Relaxed structures: P41212 SiO2(101) on P63/mmc BN(0001)

1 cell of SiO2(101) on 8 of BN(0001), with [010] along [11-20]; the film is strained by +2.5% and +1.0% in the plane and +0.3% along its normal. The learned potential PET-MAD placed the film on the substrate, for up to three pairs of terminations. DFT then relaxed up to 6 Å on each side of the interface, with the rest of the substrate held and the rest of the film rigid, and the same atoms of each slab alone.

The strained slab of P41212 SiO2(101) alone (40 O and 20 Si atoms), relaxed in r2SCAN+rVV10:
60
Lattice="5.0046 0 0 0 8.6682 0 0 0 33.6" pbc="T T F"
O 1.242 5.246 6.861
O 1.514 2.653 7.953
Si 1.685 4.348 8.014
O 3.269 4.387 8.509
O 4.822 0.743 8.601
Si 3.754 8.289 8.749
O 2.286 0.156 8.753
Si 1.261 1.46 8.933
O 4.139 6.841 9.094
O 0.794 4.701 9.414
Si 4.278 5.18 9.426
O 1.264 1.847 10.495
O 3.767 5.077 10.954
Si 1.454 1.442 12.047
O 1.141 8.523 12.112
O 2.985 1.732 12.481
Si 3.459 5.48 12.459
O 1.942 6.021 12.575
O 4.444 6.674 12.924
O 0.483 2.294 13.019
Si 0.957 7.214 13.041
Si 3.959 2.582 13.45
O 3.646 4.169 13.387
O 1.255 7.651 14.563
O 3.76 2.07 14.965
O 1.145 5.551 16.14
Si 1.456 7.139 16.078
Si 3.459 2.507 16.486
O 2.985 7.426 16.509
O 1.942 3.047 16.603
O 4.444 3.7 16.951
O 0.483 7.989 17.046
Si 0.957 4.24 17.069
O 3.646 1.195 17.415
Si 3.959 8.276 17.477
O 1.255 4.678 18.591
O 3.76 7.764 18.992
Si 1.456 4.165 20.106
O 1.145 2.578 20.167
O 2.985 4.453 20.536
Si 3.459 8.201 20.514
O 1.942 0.074 20.631
O 4.444 0.727 20.979
Si 0.957 1.267 21.096
O 0.483 5.015 21.074
Si 3.958 5.307 21.493
O 3.647 6.897 21.46
O 1.253 1.669 22.615
O 3.768 4.866 23.041
Si 1.688 1.524 24.154
O 3.209 1.967 24.299
O 1.587 8.518 24.452
Si 3.684 5.276 24.585
Si 1.146 7.067 24.736
O 4.646 6.627 24.802
O 2.179 5.902 24.865
O 0.673 2.269 25.103
Si 4.119 2.433 25.631
O 3.982 4.124 25.603
O 3.728 1.7 26.921
